Relaxed structures from a DFT study of interstitial H near the interface of pseudomorphic Al0.25Ga0.75N on GaN(0001)

They can include metastable forms and reference structures, such as a clean host or a free molecule. Learned potentials proposed many of the starting structures, and made any amorphous part.

A periodic cell (Al20Ga140HN160, charge +1), relaxed in r2SCAN:
321
Lattice="12.7344 0 0 0 11.0283 0 0 0 25.7721" pbc="T T T"
N 6.365 7.297 0.601
Ga 6.365 9.181 0.611
N 3.183 1.835 0.663
N 6.365 1.835 0.705
N 9.546 1.835 0.663
N 12.732 1.838 0.709
N 1.588 4.594 0.709
N 4.774 4.592 0.707
N 7.955 4.592 0.707
N 11.142 4.594 0.709
N 3.185 7.354 0.704
N 9.545 7.354 0.704
N 12.732 7.352 0.663
N 1.593 10.106 0.709
N 4.737 10.127 0.655
N 7.993 10.126 0.655
N 11.136 10.106 0.709
Ga 1.593 0.921 1.338
Ga 4.769 0.93 1.339
Ga 7.96 0.93 1.339
Ga 11.136 0.921 1.338
Ga 3.178 3.669 1.337
Ga 6.365 3.676 1.349
Ga 9.552 3.669 1.337
Ga 12.732 3.675 1.349
Ga 1.582 6.434 1.337
Ga 4.768 6.429 1.338
Ga 7.962 6.429 1.338
Ga 11.148 6.434 1.337
Ga 12.732 9.182 1.338
Ga 3.175 9.182 1.351
Ga 9.555 9.182 1.351
H 6.366 9.221 2.538
N 1.592 0.919 3.292
N 4.771 0.916 3.292
N 7.959 0.916 3.292
N 11.139 0.919 3.292
N 3.181 3.675 3.29
N 6.365 3.672 3.299
N 9.55 3.675 3.29
N 12.732 3.677 3.299
N 1.591 6.437 3.291
N 4.78 6.436 3.291
N 7.951 6.436 3.291
N 11.139 6.437 3.291
N 3.186 9.193 3.3
N 9.544 9.193 3.3
N 12.732 9.186 3.291
N 6.365 9.195 3.547
Ga 3.176 1.844 3.94
Ga 6.365 1.836 3.943
Ga 9.555 1.844 3.94
Ga 12.732 1.839 3.935
Ga 1.589 4.597 3.935
Ga 4.77 4.589 3.937
Ga 7.96 4.589 3.937
Ga 11.141 4.597 3.935
Ga 3.181 7.351 3.942
Ga 9.549 7.351 3.942
Ga 12.732 7.351 3.939
Ga 1.582 10.111 3.936
Ga 11.148 10.111 3.936
Ga 6.365 7.292 3.997
Ga 4.717 10.143 4.002
Ga 8.013 10.143 4.002
N 3.182 1.839 5.89
N 6.365 1.836 5.893
N 9.548 1.839 5.89
N 12.732 1.837 5.887
N 1.59 4.596 5.886
N 4.772 4.596 5.888
N 7.957 4.596 5.888
N 11.14 4.596 5.887
N 6.365 7.342 5.926
N 3.183 7.353 5.892
N 9.546 7.353 5.892
N 12.732 7.352 5.889
N 1.589 10.108 5.888
N 4.763 10.116 5.93
N 7.967 10.116 5.93
N 11.14 10.108 5.888
Ga 1.588 0.919 6.531
Ga 11.141 0.919 6.531
Ga 3.179 3.677 6.532
Ga 6.365 3.678 6.533
Ga 9.551 3.677 6.532
Ga 12.732 3.676 6.529
Ga 1.588 6.432 6.531
Ga 4.765 6.427 6.549
Ga 7.964 6.427 6.549
Ga 11.141 6.432 6.531
Ga 12.732 9.19 6.532
Ga 4.771 0.93 6.551
Ga 7.959 0.93 6.552
Ga 3.171 9.187 6.551
Ga 6.365 9.191 6.551
Ga 9.559 9.187 6.551
N 1.59 0.918 8.482
N 4.774 0.923 8.495
N 7.957 0.923 8.495
N 11.14 0.918 8.482
N 3.181 3.676 8.482
N 6.365 3.677 8.486
N 9.549 3.676 8.482
N 12.732 3.676 8.482
N 1.59 6.433 8.482
N 4.77 6.431 8.494
N 7.96 6.431 8.494
N 11.141 6.433 8.482
N 3.179 9.188 8.497
N 6.365 9.19 8.495
N 9.552 9.188 8.497
N 12.732 9.191 8.482
Ga 3.179 1.84 9.126
Ga 6.365 1.84 9.133
Ga 9.552 1.84 9.126
Ga 12.732 1.837 9.122
Ga 1.59 4.596 9.123
Ga 4.771 4.593 9.129
Ga 7.959 4.593 9.129
Ga 11.14 4.596 9.123
Ga 3.178 7.349 9.132
Ga 9.552 7.349 9.132
Ga 6.365 7.35 9.129
Ga 12.732 7.352 9.121
Ga 1.586 10.111 9.128
Ga 4.773 10.111 9.131
Ga 7.958 10.111 9.131
Ga 11.144 10.111 9.128
N 3.18 1.838 11.074
N 6.365 1.836 11.083
N 9.55 1.838 11.074
N 12.732 1.835 11.075
N 1.592 4.596 11.075
N 4.771 4.595 11.08
N 7.959 4.595 11.08
N 11.138 4.596 11.075
N 3.181 7.349 11.082
N 9.549 7.349 11.082
N 6.365 7.351 11.077
N 12.732 7.352 11.071
N 1.586 10.111 11.079
N 4.775 10.111 11.082
N 7.955 10.111 11.082
N 11.143 10.111 11.079
Ga 1.59 0.92 11.717
Ga 4.771 0.92 11.72
Ga 7.959 0.92 11.719
Ga 11.14 0.92 11.718
Ga 3.18 3.674 11.718
Ga 6.365 3.676 11.71
Ga 9.55 3.674 11.718
Ga 12.732 3.676 11.703
Ga 1.587 6.433 11.717
Ga 4.774 6.433 11.72
Ga 7.955 6.433 11.72
Ga 11.143 6.433 11.717
Ga 3.18 9.19 11.708
Ga 6.365 9.188 11.72
Ga 9.549 9.19 11.708
Ga 12.732 9.188 11.718
N 12.732 3.676 13.649
N 1.621 0.937 13.675
N 4.742 0.936 13.677
N 7.988 0.936 13.677
N 11.11 0.936 13.675
N 3.181 3.64 13.676
N 9.549 3.64 13.676
N 6.365 3.676 13.655
N 1.559 6.45 13.675
N 4.804 6.451 13.677
N 7.926 6.451 13.677
N 11.171 6.451 13.675
N 3.182 9.19 13.654
N 6.365 9.154 13.678
N 9.548 9.19 13.654
N 12.732 9.154 13.676
Al 3.181 1.838 14.277
Ga 6.365 1.837 14.291
Al 9.549 1.838 14.277
Ga 12.732 1.839 14.288
Ga 1.589 4.594 14.288
Ga 4.773 4.595 14.29
Ga 7.957 4.595 14.29
Ga 11.141 4.594 14.288
Ga 3.181 7.352 14.291
Al 6.365 7.352 14.279
Ga 9.549 7.352 14.291
Al 12.732 7.352 14.276
Ga 1.59 10.109 14.29
Ga 4.773 10.108 14.291
Ga 7.957 10.108 14.291
Ga 11.14 10.109 14.29
N 3.182 1.837 16.171
N 9.548 1.837 16.171
N 6.365 1.872 16.249
N 12.732 1.874 16.244
N 1.558 4.576 16.244
N 4.803 4.578 16.247
N 7.926 4.577 16.247
N 11.172 4.576 16.244
N 3.182 7.387 16.249
N 6.365 7.353 16.174
N 9.548 7.387 16.249
N 12.732 7.351 16.169
N 1.621 10.091 16.246
N 4.743 10.09 16.249
N 7.987 10.09 16.249
N 11.109 10.09 16.246
Ga 1.594 0.922 16.843
Ga 4.766 0.921 16.847
Ga 7.964 0.921 16.847
Ga 11.136 0.922 16.843
Ga 3.18 3.669 16.843
Al 6.365 3.676 16.839
Ga 9.55 3.669 16.843
Al 12.732 3.675 16.841
Ga 1.582 6.435 16.843
Ga 4.78 6.436 16.847
Ga 7.95 6.436 16.847
Ga 11.148 6.435 16.843
Al 3.181 9.19 16.843
Ga 6.365 9.183 16.849
Al 9.548 9.19 16.843
Ga 12.732 9.182 16.843
N 6.365 3.676 18.731
N 12.732 3.675 18.734
N 3.183 9.191 18.739
N 9.547 9.191 18.739
N 1.621 0.938 18.801
N 4.739 0.935 18.809
N 7.991 0.935 18.809
N 11.109 0.938 18.801
N 3.18 3.638 18.801
N 9.55 3.638 18.801
N 1.555 6.45 18.801
N 4.808 6.452 18.809
N 7.922 6.452 18.809
N 11.175 6.45 18.801
N 6.365 9.151 18.814
N 12.732 9.15 18.801
Al 3.177 1.839 19.398
Ga 6.365 1.846 19.395
Al 9.553 1.839 19.398
Ga 12.732 1.845 19.403
Ga 1.583 4.591 19.402
Ga 4.777 4.587 19.397
Ga 7.953 4.587 19.397
Ga 11.147 4.591 19.402
Ga 3.177 7.355 19.396
Al 6.365 7.352 19.409
Ga 9.553 7.355 19.396
Al 12.732 7.351 19.401
Ga 1.591 10.108 19.398
Ga 4.768 10.104 19.407
Ga 7.962 10.105 19.407
Ga 11.139 10.108 19.398
N 3.175 1.84 21.288
N 9.555 1.84 21.289
N 6.365 7.354 21.314
N 12.732 7.352 21.293
N 6.365 1.881 21.356
N 12.732 1.876 21.364
N 1.555 4.575 21.363
N 4.804 4.569 21.358
N 7.926 4.569 21.358
N 11.175 4.575 21.363
N 3.175 7.386 21.355
N 9.555 7.386 21.355
N 1.618 10.092 21.358
N 4.742 10.088 21.385
N 7.987 10.088 21.385
N 11.112 10.092 21.358
Ga 4.764 0.94 21.942
Ga 7.966 0.94 21.942
Ga 4.764 6.425 21.943
Ga 7.966 6.425 21.943
Al 3.166 9.183 21.947
Al 9.564 9.183 21.947
Ga 1.593 0.922 21.963
Ga 11.137 0.922 21.963
Ga 3.176 3.668 21.961
Al 6.365 3.678 21.961
Ga 9.554 3.668 21.961
Al 12.732 3.674 21.966
Ga 1.578 6.433 21.962
Ga 11.152 6.433 21.962
Ga 6.365 9.182 21.969
Ga 12.732 9.182 21.96
N 3.154 9.178 23.84
N 9.576 9.178 23.84
N 1.623 0.936 23.924
N 11.107 0.936 23.924
N 4.732 0.967 23.902
N 7.998 0.967 23.902
N 3.174 3.636 23.922
N 9.556 3.636 23.922
N 6.365 3.677 23.859
N 12.732 3.674 23.861
N 4.787 6.433 23.9
N 7.943 6.433 23.9
N 1.552 6.452 23.923
N 11.178 6.452 23.923
N 12.732 9.146 23.922
N 6.365 9.148 24.013
Ga 4.686 10.154 24.44
Ga 8.044 10.154 24.44
Al 3.169 1.848 24.535
Ga 6.365 1.849 24.522
Al 9.561 1.848 24.535
Ga 12.732 1.843 24.527
Ga 1.581 4.593 24.527
Ga 4.768 4.579 24.524
Ga 7.962 4.579 24.524
Ga 11.149 4.593 24.527
Ga 3.174 7.348 24.521
Al 6.365 7.264 24.455
Ga 9.556 7.348 24.521
Al 12.732 7.35 24.535
Ga 1.578 10.108 24.527
Ga 11.152 10.107 24.527

A periodic cell (Al20Ga140HN160, charge +1), relaxed in r2SCAN:
321
Lattice="12.7344 0 0 0 11.0283 0 0 0 25.7721" pbc="T T T"
N 3.18 1.834 0.659
N 6.362 1.83 0.705
N 9.548 1.829 0.66
N 12.731 1.836 0.704
N 1.587 4.591 0.704
N 4.772 4.59 0.703
N 7.953 4.552 0.683
N 11.142 4.59 0.703
N 6.358 7.343 0.651
N 9.55 7.344 0.698
N 12.731 7.349 0.66
N 3.179 7.351 0.705
N 1.59 10.105 0.706
N 4.769 10.102 0.707
N 7.957 10.098 0.712
N 11.139 10.102 0.707
Ga 7.949 6.385 1.171
Ga 1.593 0.918 1.327
Ga 4.763 0.917 1.324
Ga 7.96 0.915 1.326
Ga 11.138 0.917 1.324
Ga 0 3.67 1.337
Ga 3.176 3.664 1.325
Ga 6.351 3.662 1.325
Ga 9.559 3.657 1.312
Ga 1.583 6.431 1.324
Ga 4.768 6.429 1.321
Ga 11.151 6.43 1.321
Ga 0 9.181 1.328
Ga 3.176 9.187 1.34
Ga 6.356 9.182 1.321
Ga 9.554 9.187 1.333
H 7.964 7.543 2.906
N 7.952 6.569 3.242
N 1.59 0.92 3.285
N 4.773 0.929 3.284
N 7.957 0.922 3.287
N 11.134 0.929 3.284
N 3.179 3.671 3.284
N 6.367 3.702 3.284
N 9.545 3.699 3.277
N 12.733 3.673 3.292
N 1.587 6.43 3.283
N 4.745 6.426 3.285
N 11.17 6.425 3.285
N 3.181 9.193 3.295
N 6.363 9.177 3.293
N 9.547 9.178 3.3
N 12.73 9.191 3.288
Ga 0.001 1.838 3.927
Ga 3.176 1.839 3.93
Ga 6.362 1.838 3.926
Ga 9.549 1.839 3.929
Ga 7.957 4.534 3.94
Ga 1.589 4.593 3.928
Ga 4.753 4.592 3.933
Ga 11.156 4.592 3.933
Ga 0.021 7.358 3.934
Ga 3.157 7.357 3.931
Ga 1.587 10.115 3.928
Ga 4.766 10.124 3.927
Ga 7.954 10.116 3.941
Ga 11.147 10.124 3.927
Ga 6.229 7.376 4.007
Ga 9.686 7.376 4.008
N 3.18 1.842 5.881
N 12.731 1.842 5.88
N 6.366 1.851 5.877
N 9.546 1.851 5.878
N 1.589 4.6 5.881
N 4.769 4.602 5.882
N 7.956 4.624 5.86
N 11.142 4.602 5.882
N 3.179 7.357 5.883
N 6.351 7.359 5.915
N 9.561 7.358 5.915
N 12.733 7.357 5.885
N 1.588 10.113 5.881
N 4.774 10.117 5.88
N 7.955 10.115 5.888
N 11.138 10.117 5.88
Ga 1.588 0.922 6.525
Ga 4.771 0.928 6.524
Ga 7.955 0.93 6.526
Ga 11.141 0.928 6.524
Ga 0.001 3.677 6.526
Ga 3.176 3.677 6.526
Ga 6.357 3.686 6.525
Ga 9.554 3.686 6.525
Ga 1.589 6.436 6.529
Ga 4.753 6.43 6.549
Ga 7.956 6.449 6.536
Ga 3.179 9.197 6.527
Ga 6.36 9.211 6.541
Ga 9.551 9.211 6.542
Ga 12.732 9.198 6.527
Ga 11.159 6.43 6.55
N 1.588 0.923 8.474
N 4.773 0.925 8.473
N 7.955 0.925 8.473
N 11.138 0.925 8.473
N 3.18 3.68 8.475
N 6.367 3.685 8.472
N 9.544 3.685 8.47
N 12.731 3.68 8.477
N 1.589 6.437 8.477
N 4.769 6.436 8.487
N 7.956 6.439 8.476
N 11.142 6.436 8.488
N 3.181 9.195 8.478
N 6.364 9.197 8.483
N 9.547 9.197 8.485
N 12.73 9.195 8.476
Ga 3.179 1.842 9.116
Ga 6.364 1.843 9.118
Ga 9.547 1.844 9.116
Ga 12.732 1.84 9.118
Ga 1.59 4.599 9.121
Ga 4.769 4.597 9.124
Ga 7.957 4.602 9.123
Ga 11.14 4.597 9.124
Ga 0 7.359 9.123
Ga 3.177 7.357 9.125
Ga 6.362 7.358 9.122
Ga 9.549 7.357 9.125
Ga 1.587 10.115 9.119
Ga 4.771 10.117 9.122
Ga 7.954 10.118 9.125
Ga 11.143 10.117 9.123
N 3.18 1.841 11.064
N 6.364 1.84 11.068
N 9.547 1.842 11.063
N 12.731 1.838 11.069
N 1.591 4.599 11.071
N 4.77 4.598 11.072
N 7.958 4.6 11.071
N 11.136 4.598 11.072
N 3.18 7.353 11.074
N 6.364 7.355 11.067
N 9.547 7.353 11.072
N 12.732 7.356 11.069
N 1.586 10.113 11.07
N 4.774 10.114 11.071
N 7.953 10.115 11.073
N 11.142 10.114 11.072
Ga 1.59 0.922 11.712
Ga 4.77 0.924 11.713
Ga 7.957 0.924 11.714
Ga 11.137 0.924 11.713
Ga 3.18 3.676 11.714
Ga 6.364 3.679 11.704
Ga 9.547 3.677 11.715
Ga 12.731 3.678 11.703
Ga 1.587 6.436 11.716
Ga 4.773 6.436 11.714
Ga 7.954 6.437 11.716
Ga 11.141 6.436 11.714
Ga 3.18 9.194 11.704
Ga 6.363 9.192 11.715
Ga 9.548 9.194 11.704
Ga 12.732 9.192 11.715
N 6.364 3.677 13.646
N 12.731 3.677 13.646
N 3.18 9.191 13.647
N 9.547 9.191 13.647
N 1.619 0.938 13.668
N 4.741 0.938 13.669
N 7.987 0.938 13.669
N 11.108 0.938 13.669
N 3.18 3.641 13.669
N 9.547 3.641 13.67
N 1.557 6.452 13.671
N 4.803 6.452 13.67
N 7.925 6.452 13.671
N 11.17 6.452 13.67
N 6.364 9.155 13.67
N 12.731 9.156 13.67
Al 3.18 1.839 14.274
Ga 6.364 1.839 14.288
Al 9.547 1.839 14.275
Ga 12.731 1.839 14.287
Ga 1.588 4.595 14.288
Ga 4.772 4.596 14.288
Ga 7.955 4.596 14.289
Ga 11.139 4.596 14.288
Ga 3.18 7.353 14.288
Al 6.364 7.353 14.276
Ga 9.547 7.353 14.289
Al 12.731 7.353 14.275
Ga 1.589 10.11 14.288
Ga 4.772 10.11 14.288
Ga 7.956 10.11 14.288
Ga 11.139 10.11 14.288
N 3.18 1.837 16.167
N 9.547 1.837 16.168
N 6.364 1.873 16.242
N 12.731 1.873 16.242
N 1.557 4.576 16.242
N 4.803 4.576 16.243
N 7.925 4.576 16.243
N 11.17 4.576 16.243
N 3.18 7.387 16.242
N 6.364 7.351 16.168
N 9.547 7.387 16.243
N 12.731 7.351 16.167
N 1.619 10.091 16.242
N 4.741 10.09 16.242
N 7.986 10.09 16.242
N 11.108 10.09 16.242
Ga 1.595 0.921 16.845
Ga 4.766 0.921 16.845
Ga 7.962 0.921 16.845
Ga 11.133 0.921 16.845
Ga 3.18 3.667 16.845
Al 6.364 3.675 16.842
Ga 9.547 3.668 16.846
Al 12.731 3.675 16.841
Ga 1.582 6.435 16.845
Ga 4.778 6.436 16.846
Ga 7.949 6.436 16.846
Ga 11.145 6.436 16.846
Al 3.18 9.189 16.841
Ga 6.364 9.182 16.846
Al 9.547 9.189 16.842
Ga 12.731 9.182 16.845
N 6.364 3.673 18.734
N 12.731 3.673 18.733
N 3.18 9.188 18.733
N 9.547 9.187 18.734
N 1.621 0.935 18.802
N 4.739 0.935 18.802
N 7.988 0.935 18.802
N 11.106 0.935 18.802
N 3.179 3.635 18.802
N 9.547 3.635 18.804
N 1.555 6.449 18.802
N 4.805 6.45 18.803
N 7.923 6.449 18.805
N 11.172 6.45 18.803
N 6.363 9.149 18.803
N 12.731 9.149 18.802
Al 3.18 1.835 19.403
Ga 6.364 1.84 19.402
Al 9.548 1.834 19.402
Ga 12.731 1.841 19.403
Ga 1.583 4.589 19.403
Ga 4.776 4.589 19.402
Ga 7.95 4.588 19.404
Ga 11.146 4.589 19.402
Al 6.364 7.349 19.404
Al 12.732 7.35 19.402
Ga 3.179 7.356 19.402
Ga 9.547 7.356 19.404
Ga 1.594 10.104 19.403
Ga 4.766 10.103 19.403
Ga 7.961 10.103 19.403
Ga 11.134 10.103 19.403
N 3.18 1.834 21.294
N 9.548 1.831 21.293
N 6.364 7.348 21.297
N 12.732 7.349 21.293
N 6.364 1.869 21.363
N 12.731 1.872 21.364
N 1.555 4.572 21.363
N 4.803 4.572 21.362
N 7.923 4.571 21.367
N 11.173 4.572 21.362
N 3.179 7.387 21.363
N 9.547 7.386 21.367
N 1.621 10.086 21.364
N 4.738 10.086 21.364
N 7.988 10.086 21.364
N 11.107 10.086 21.364
Ga 1.595 0.918 21.962
Ga 4.764 0.918 21.962
Ga 7.962 0.918 21.962
Ga 11.134 0.918 21.962
Ga 3.179 3.664 21.961
Al 6.36 3.669 21.958
Ga 9.551 3.662 21.956
Al 12.732 3.671 21.963
Ga 1.582 6.432 21.962
Ga 4.775 6.432 21.958
Ga 7.949 6.432 21.96
Ga 11.148 6.432 21.958
Al 3.179 9.186 21.963
Ga 6.363 9.181 21.96
Al 9.548 9.188 21.962
Ga 12.732 9.179 21.962
N 1.623 0.934 23.923
N 4.735 0.933 23.923
N 7.99 0.933 23.925
N 11.106 0.933 23.923
N 3.179 3.631 23.922
N 9.553 3.625 23.918
N 6.357 3.665 23.855
N 12.732 3.671 23.859
N 1.553 6.448 23.923
N 4.802 6.447 23.919
N 7.921 6.445 23.931
N 11.178 6.447 23.92
N 6.362 9.148 23.923
N 12.731 9.145 23.923
N 3.179 9.186 23.86
N 9.548 9.188 23.86
Al 3.179 1.833 24.529
Ga 6.361 1.832 24.517
Al 9.55 1.828 24.527
Ga 12.733 1.837 24.519
Ga 1.585 4.589 24.519
Ga 4.771 4.588 24.515
Ga 7.952 4.569 24.486
Ga 11.146 4.587 24.515
Al -0.001 7.349 24.528
Ga 3.177 7.353 24.518
Al 6.354 7.351 24.512
Ga 9.558 7.355 24.501
Ga 1.592 10.104 24.52
Ga 4.765 10.103 24.518
Ga 7.959 10.101 24.52
Ga 11.139 10.103 24.519

A periodic cell (Al20Ga140HN160, charge +1), relaxed in r2SCAN:
321
Lattice="12.7344 0 0 0 11.0283 0 0 0 25.7721" pbc="T T T"
N 3.176 1.839 0.663
N 6.358 1.843 0.71
N 9.544 1.843 0.664
N 12.726 1.841 0.708
N 1.58 4.593 0.706
N 4.762 4.597 0.7
N 7.943 4.6 0.715
N 11.134 4.596 0.709
N 3.145 7.374 0.686
N 6.359 7.362 0.654
N 9.542 7.358 0.71
N 12.723 7.353 0.662
N 1.585 10.112 0.707
N 4.768 10.112 0.707
N 7.956 10.113 0.708
N 11.135 10.111 0.708
Ga 4.734 6.462 1.176
Ga 1.585 0.924 1.326
Ga 4.762 0.926 1.329
Ga 7.96 0.927 1.328
Ga 11.13 0.924 1.33
Ga 3.168 3.667 1.323
Ga 6.356 3.673 1.336
Ga 9.541 3.673 1.331
Ga 12.721 3.674 1.34
Ga 1.565 6.431 1.315
Ga 7.952 6.444 1.324
Ga 11.138 6.435 1.327
Ga 3.175 9.206 1.328
Ga 6.364 9.197 1.324
Ga 9.547 9.195 1.342
Ga 12.726 9.186 1.327
H 5.731 5.865 2.922
N 4.892 6.371 3.243
N 1.586 0.904 3.286
N 4.768 0.923 3.289
N 7.962 0.933 3.287
N 11.136 0.919 3.289
N 3.152 3.65 3.287
N 6.346 3.687 3.304
N 9.539 3.681 3.291
N 12.724 3.671 3.295
N 1.61 6.42 3.28
N 7.943 6.445 3.296
N 11.149 6.43 3.287
N 0.003 9.179 3.286
N 3.203 9.172 3.288
N 6.374 9.223 3.288
N 9.551 9.191 3.297
Ga 3.165 1.811 3.938
Ga 6.369 1.831 3.931
Ga 9.553 1.844 3.935
Ga 12.728 1.83 3.93
Ga 1.572 4.58 3.936
Ga 7.958 4.596 3.945
Ga 11.135 4.592 3.931
Ga 12.731 7.349 3.931
Ga 3.126 7.379 3.945
Ga 9.564 7.353 3.93
Ga 1.585 10.102 3.928
Ga 4.78 10.124 3.937
Ga 7.978 10.135 3.933
Ga 11.146 10.109 3.929
Ga 4.715 4.463 4.011
Ga 6.453 7.462 4.009
N 0.001 1.832 5.883
N 3.18 1.832 5.888
N 6.366 1.837 5.884
N 9.551 1.838 5.886
N 1.59 4.589 5.885
N 4.766 4.581 5.917
N 7.955 4.596 5.892
N 11.141 4.593 5.884
N 0.009 7.346 5.881
N 3.203 7.337 5.864
N 9.554 7.35 5.883
N 6.375 7.363 5.917
N 1.598 10.098 5.879
N 4.779 10.109 5.886
N 7.962 10.111 5.886
N 11.147 10.105 5.882
Ga 1.588 0.91 6.529
Ga 4.775 0.92 6.533
Ga 7.962 0.921 6.531
Ga 11.142 0.915 6.527
Ga 6.376 3.665 6.546
Ga 9.553 3.674 6.531
Ga 12.728 3.669 6.529
Ga 1.592 6.422 6.529
Ga 4.785 6.426 6.54
Ga 7.975 6.428 6.544
Ga 11.146 6.429 6.527
Ga 0.001 9.186 6.526
Ga 3.19 9.191 6.529
Ga 9.555 9.19 6.529
Ga 3.164 3.661 6.553
Ga 6.372 9.21 6.552
N 1.591 0.913 8.477
N 4.774 0.917 8.48
N 7.958 0.918 8.479
N 11.142 0.916 8.476
N -0.001 3.673 8.48
N 3.179 3.671 8.491
N 6.367 3.673 8.489
N 9.55 3.675 8.479
N 1.597 6.431 8.473
N 4.777 6.43 8.479
N 7.961 6.431 8.486
N 11.144 6.431 8.476
N 0.001 9.187 8.474
N 3.185 9.183 8.476
N 6.368 9.192 8.49
N 9.551 9.188 8.48
Ga -0.001 1.833 9.121
Ga 3.181 1.831 9.126
Ga 6.367 1.832 9.128
Ga 9.552 1.836 9.12
Ga 1.588 4.593 9.127
Ga 4.773 4.591 9.129
Ga 7.962 4.593 9.129
Ga 11.141 4.594 9.122
Ga 3.185 7.347 9.126
Ga 0.001 7.35 9.118
Ga 6.37 7.351 9.126
Ga 9.555 7.351 9.125
Ga 1.59 10.105 9.121
Ga 4.774 10.109 9.128
Ga 7.963 10.111 9.128
Ga 11.145 10.108 9.12
N -0.001 1.833 11.072
N 3.182 1.835 11.071
N 6.365 1.833 11.076
N 9.55 1.837 11.068
N 1.592 4.596 11.075
N 4.771 4.595 11.076
N 7.96 4.595 11.077
N 11.139 4.595 11.072
N 3.183 7.347 11.074
N 9.551 7.348 11.074
N 0 7.35 11.065
N 6.366 7.351 11.07
N 1.589 10.108 11.071
N 4.775 10.109 11.075
N 7.957 10.11 11.076
N 11.145 10.109 11.071
Ga 1.591 0.917 11.717
Ga 4.772 0.918 11.72
Ga 7.96 0.919 11.719
Ga 11.14 0.918 11.715
Ga 3.181 3.672 11.718
Ga 6.366 3.674 11.708
Ga 9.55 3.672 11.717
Ga 12.732 3.674 11.705
Ga 1.588 6.433 11.718
Ga 4.776 6.433 11.719
Ga 7.957 6.433 11.718
Ga 11.144 6.432 11.716
Ga 3.181 9.188 11.707
Ga 6.366 9.188 11.718
Ga 9.551 9.189 11.706
Ga 12.733 9.186 11.715
N 12.731 3.675 13.649
N 3.18 9.189 13.65
N 9.548 9.19 13.649
N 1.619 0.935 13.672
N 4.741 0.936 13.674
N 7.987 0.937 13.674
N 11.109 0.936 13.671
N 3.18 3.639 13.673
N 9.548 3.64 13.673
N 6.364 3.675 13.651
N 1.558 6.45 13.673
N 4.803 6.45 13.674
N 7.925 6.45 13.673
N 11.171 6.45 13.672
N 6.364 9.154 13.673
N 12.732 9.153 13.671
Al 3.18 1.837 14.278
Ga 6.364 1.838 14.292
Al 9.548 1.837 14.278
Ga 12.731 1.837 14.29
Ga 1.588 4.594 14.291
Ga 4.772 4.594 14.292
Ga 7.956 4.594 14.291
Ga 11.14 4.594 14.29
Ga 3.181 7.352 14.292
Al 6.364 7.352 14.279
Ga 9.548 7.352 14.291
Al 12.731 7.352 14.278
Ga 1.589 10.108 14.291
Ga 4.772 10.108 14.292
Ga 7.957 10.108 14.291
Ga 11.14 10.108 14.29
N 3.179 1.838 16.17
N 9.547 1.838 16.17
N 6.363 1.874 16.246
N 12.73 1.874 16.244
N 1.556 4.577 16.245
N 4.802 4.578 16.246
N 7.924 4.577 16.246
N 11.169 4.577 16.245
N 3.179 7.388 16.246
N 6.363 7.352 16.171
N 9.547 7.388 16.245
N 12.73 7.352 16.17
N 1.618 10.091 16.245
N 4.74 10.091 16.246
N 7.986 10.092 16.245
N 11.107 10.091 16.244
Ga 1.593 0.923 16.848
Ga 4.765 0.923 16.848
Ga 7.961 0.923 16.849
Ga 11.132 0.923 16.848
Ga 3.179 3.669 16.849
Al 6.363 3.676 16.845
Ga 9.546 3.669 16.848
Al 12.729 3.676 16.844
Ga 1.581 6.437 16.849
Ga 4.777 6.437 16.849
Ga 7.949 6.437 16.849
Ga 11.144 6.437 16.848
Al 3.179 9.19 16.845
Ga 6.363 9.183 16.849
Al 9.546 9.191 16.844
Ga 12.729 9.183 16.848
N 6.361 3.677 18.737
N 12.728 3.677 18.736
N 3.177 9.191 18.737
N 9.545 9.191 18.736
N 1.619 0.939 18.805
N 4.737 0.939 18.805
N 7.987 0.939 18.806
N 11.104 0.939 18.805
N 3.178 3.639 18.806
N 9.545 3.639 18.806
N 1.553 6.453 18.806
N 4.803 6.453 18.808
N 7.92 6.453 18.806
N 11.169 6.453 18.805
N 6.362 9.153 18.806
N 12.728 9.153 18.805
Al 3.178 1.839 19.405
Ga 6.362 1.845 19.406
Al 9.545 1.839 19.406
Ga 12.728 1.845 19.406
Ga 1.579 4.592 19.405
Ga 4.775 4.593 19.407
Ga 7.948 4.593 19.406
Ga 11.142 4.593 19.406
Ga 3.177 7.36 19.406
Al 6.362 7.353 19.407
Ga 9.545 7.36 19.406
Al 12.727 7.354 19.405
Ga 1.59 10.108 19.405
Ga 4.764 10.108 19.405
Ga 7.96 10.108 19.406
Ga 11.131 10.107 19.407
N 3.176 1.839 21.296
N 9.544 1.84 21.298
N 6.36 7.354 21.3
N 12.725 7.354 21.296
N 6.361 1.878 21.367
N 12.727 1.878 21.366
N 1.55 4.576 21.365
N 4.801 4.578 21.37
N 7.919 4.578 21.367
N 11.167 4.578 21.367
N 3.176 7.392 21.369
N 9.544 7.392 21.367
N 1.616 10.093 21.365
N 4.736 10.093 21.365
N 7.986 10.093 21.366
N 11.102 10.092 21.367
Ga 1.589 0.925 21.964
Ga 4.762 0.925 21.964
Ga 7.959 0.925 21.965
Ga 11.129 0.924 21.966
Ga 3.174 3.669 21.961
Al 6.362 3.677 21.965
Ga 9.543 3.67 21.966
Al 12.725 3.677 21.966
Ga 1.574 6.437 21.958
Ga 4.774 6.439 21.963
Ga 7.948 6.438 21.963
Ga 11.14 6.438 21.965
Al 3.176 9.196 21.96
Ga 6.361 9.188 21.961
Al 9.544 9.192 21.967
Ga 12.726 9.185 21.964
N 1.617 0.942 23.925
N 4.733 0.943 23.926
N 7.987 0.943 23.927
N 11.099 0.941 23.926
N 3.171 3.635 23.923
N 9.541 3.639 23.928
N 6.361 3.677 23.863
N 12.724 3.678 23.863
N 1.542 6.452 23.92
N 4.8 6.457 23.933
N 7.918 6.455 23.925
N 11.167 6.455 23.926
N 3.175 9.2 23.857
N 6.361 9.158 23.923
N 9.543 9.193 23.863
N 12.726 9.152 23.926
Al 3.174 1.838 24.53
Ga 6.361 1.843 24.521
Al 9.544 1.841 24.533
Ga 12.725 1.844 24.522
Ga 1.576 4.592 24.518
Ga 4.769 4.584 24.504
Ga 7.948 4.596 24.524
Ga 11.136 4.595 24.523
Ga 3.159 7.367 24.49
Al 6.367 7.362 24.515
Ga 9.544 7.36 24.521
Al 12.722 7.355 24.529
Ga 1.584 10.113 24.519
Ga 4.766 10.112 24.518
Ga 7.958 10.112 24.521
Ga 11.131 10.111 24.523
